Relaxed surfaces of Zn2CuInS4 (Pmn21)

Miller indices refer to the conventional cell with roughly a = 7.7 Å, b = 6.7 Å, c = 6.3 Å. A slab's termination, or an adsorbate's site, needn't be the most stable one. Unless it was free, the lattice is the bulk crystal's, which may come from another functional.

A (110) slab (6 Cu, 6 In, 24 S and 12 Zn atoms), relaxed in r2SCAN:
48
Lattice="6.3392 0 0 0 10.1943 0 0 0 28.7881" pbc="T T F"
S 0.855 2.13 7.126
S 4.006 10.155 7.456
Cu 2.96 1.903 7.792
Zn 6.123 0.391 8.046
S 0.874 5.986 8.377
In 0.099 3.685 8.841
S 3.916 3.607 8.933
Zn 2.973 5.666 9.099
In 3.187 9.525 9.657
S 0.708 9.458 9.826
Zn 0.049 7.236 10.144
S 4.05 7.253 10.272
S 0.862 2.879 11.092
Zn 3.208 2.881 11.079
Cu 0.008 0.762 11.448
S 4.05 0.761 11.519
S 0.875 6.486 12.214
Cu 3.168 6.541 12.29
S 4.026 4.425 12.634
Zn 0.031 4.346 12.692
S 0.853 0.116 13.503
Zn 3.193 0.001 13.561
In 0.022 8.024 13.958
S 3.875 7.987 13.956
In 3.191 3.635 14.83
S 0.705 3.672 14.832
Zn 0.023 1.464 15.227
S 4.022 1.349 15.285
Zn 3.201 7.312 16.096
S 0.857 7.233 16.155
Cu 6.338 5.117 16.498
S 4.044 5.172 16.574
S 0.88 0.703 17.269
Cu 3.178 0.702 17.341
Zn 0.039 8.777 17.709
S 4.032 8.78 17.697
S 0.88 4.406 18.516
Zn 3.218 4.422 18.644
S 3.878 2.2 18.962
In 0.017 2.133 19.131
Zn 6.143 5.993 19.689
In 3.269 7.974 19.947
S 0.747 8.052 19.855
S 4.043 5.672 20.411
Zn 2.954 1.073 20.742
Cu 6.129 9.755 20.996
S 0.836 1.504 21.332
S 4.024 9.528 21.662

A (010) slab (4 Cu, 4 In, 16 S and 8 Zn atoms), relaxed in r2SCAN:
32
Lattice="6.3392 0 0 0 7.7027 0 0 0 25.5189" pbc="T T F"
S 3.955 2.039 7.029
S 3.955 5.664 7.029
Zn 6.05 1.964 7.718
Zn 6.05 5.738 7.718
In 3.26 0 8.174
Cu 3.249 3.851 8.244
S 0.74 0 8.31
S 0.91 3.851 8.263
Cu 0.002 0 10.519
S 3.91 3.851 10.486
S 4.046 0 10.578
In 0.057 3.851 10.632
Zn 3.237 1.924 11.629
Zn 3.237 5.778 11.629
S 0.888 1.794 11.693
S 0.888 5.908 11.693
S 4.057 2.057 13.826
S 4.057 5.646 13.826
Zn 0.067 1.927 13.89
Zn 0.067 5.776 13.89
In 3.227 0 14.887
S 0.877 3.851 14.941
S 0.74 0 15.033
Cu 3.172 3.851 14.999
S 3.91 3.851 17.209
Cu 0.079 0 17.275
S 4.08 0 17.256
In 0.091 3.851 17.345
Zn 2.88 1.887 17.801
Zn 2.88 5.816 17.801
S 0.786 1.812 18.49
S 0.786 5.89 18.49

A (100) slab (4 Cu, 4 In, 16 S and 8 Zn atoms), relaxed in r2SCAN with the first 16 atoms held:
32
Lattice="6.3392 0 0 0 6.6777 0 0 0 27.9261" pbc="T T F"
Cu 6.317 1.119 11.021
S 4.023 1.214 11.021
S 0.684 5.595 11.021
In 3.17 5.568 11.021
S 0.834 2.251 12.841
Zn 0.005 4.432 12.941
Zn 3.175 2.245 12.953
S 4.004 4.427 13.053
In 0.001 1.11 14.873
S 3.854 1.083 14.873
S 0.854 5.464 14.873
Cu 3.147 5.558 14.873
S 4.004 4.427 16.692
Zn 3.175 2.245 16.792
Zn 0.005 4.432 16.805
S 0.834 2.251 16.905
S 3.801 1.207 7.059
S 0.862 5.418 7.128
In 6.087 0.793 7.619
Cu 2.959 5.925 7.682
Zn 3.192 2.221 9.039
S 4.019 4.423 8.989
Zn 0.037 4.445 9.057
S 0.856 2.278 9.22
S 4.051 1.205 18.71
S 0.674 5.592 18.731
In 3.17 5.568 18.746
Cu 0.032 1.219 18.856
Zn 6.176 3.947 20.14
Zn 2.887 2.489 20.234
S 0.802 2.075 20.828
S 4.018 4.4 20.75

A (120) slab (8 Cu, 8 In, 32 S and 16 Zn atoms), relaxed in r2SCAN:
64
Lattice="6.3392 0 0 0 16.7905 0 0 0 26.138" pbc="T T F"
S 3.833 1.256 7.159
S 0.861 3.708 7.396
S 4.022 7.966 7.691
In 6.14 1.567 7.771
Zn 2.967 3.155 8.031
S 0.909 10.148 8.086
Zn 6.13 8.243 8.39
Cu 3.031 9.74 8.643
S 3.979 14.472 8.57
Zn 3.29 16.557 8.979
S 0.877 16.647 9.085
Cu 6.032 14.751 9.285
Zn 0.048 4.468 9.492
S 4.044 4.4 9.551
In 3.198 6.788 9.65
S 0.718 6.643 9.794
S 3.928 11.046 10.244
In 0.088 11.073 10.192
Zn 3.275 13.316 10.387
S 0.905 13.385 10.559
S 4.02 0.938 10.936
Zn 0.023 0.83 11.092
S 0.866 3.035 11.182
Cu 3.167 3.064 11.229
Cu 0.018 7.551 11.818
S 4.061 7.564 11.844
S 0.888 9.661 12.097
Zn 3.226 9.763 12.072
S 4.03 14.006 12.56
Zn 0.028 14.104 12.597
In 3.215 16.307 12.811
S 0.721 16.355 12.898
S 3.891 3.969 13.24
In 0.045 4.017 13.327
Zn 3.197 6.22 13.541
S 0.86 6.318 13.578
S 4.057 10.663 14.041
Zn 0.057 10.561 14.066
S 0.892 12.76 14.294
Cu 3.187 12.773 14.32
Cu 6.337 0.47 14.909
S 4.036 0.499 14.956
Zn 3.193 2.704 15.046
S 0.85 2.596 15.202
S 4.074 6.939 15.579
Zn 0.106 7.008 15.751
S 0.758 9.278 15.894
In 3.258 9.251 15.946
S 3.887 13.681 16.344
In 0.029 13.536 16.488
S 0.874 15.925 16.587
Zn 3.217 15.856 16.646
Cu 2.863 5.573 16.853
S 4.047 3.677 17.053
Zn 0.12 3.768 17.159
Cu 6.201 10.584 17.495
S 0.809 5.852 17.568
Zn 2.96 12.081 17.748
Zn 6.137 0.379 18.107
S 4.079 10.177 18.052
In 2.97 1.966 18.367
S 0.852 12.358 18.447
S 4.031 16.616 18.742
S 0.664 2.277 18.979
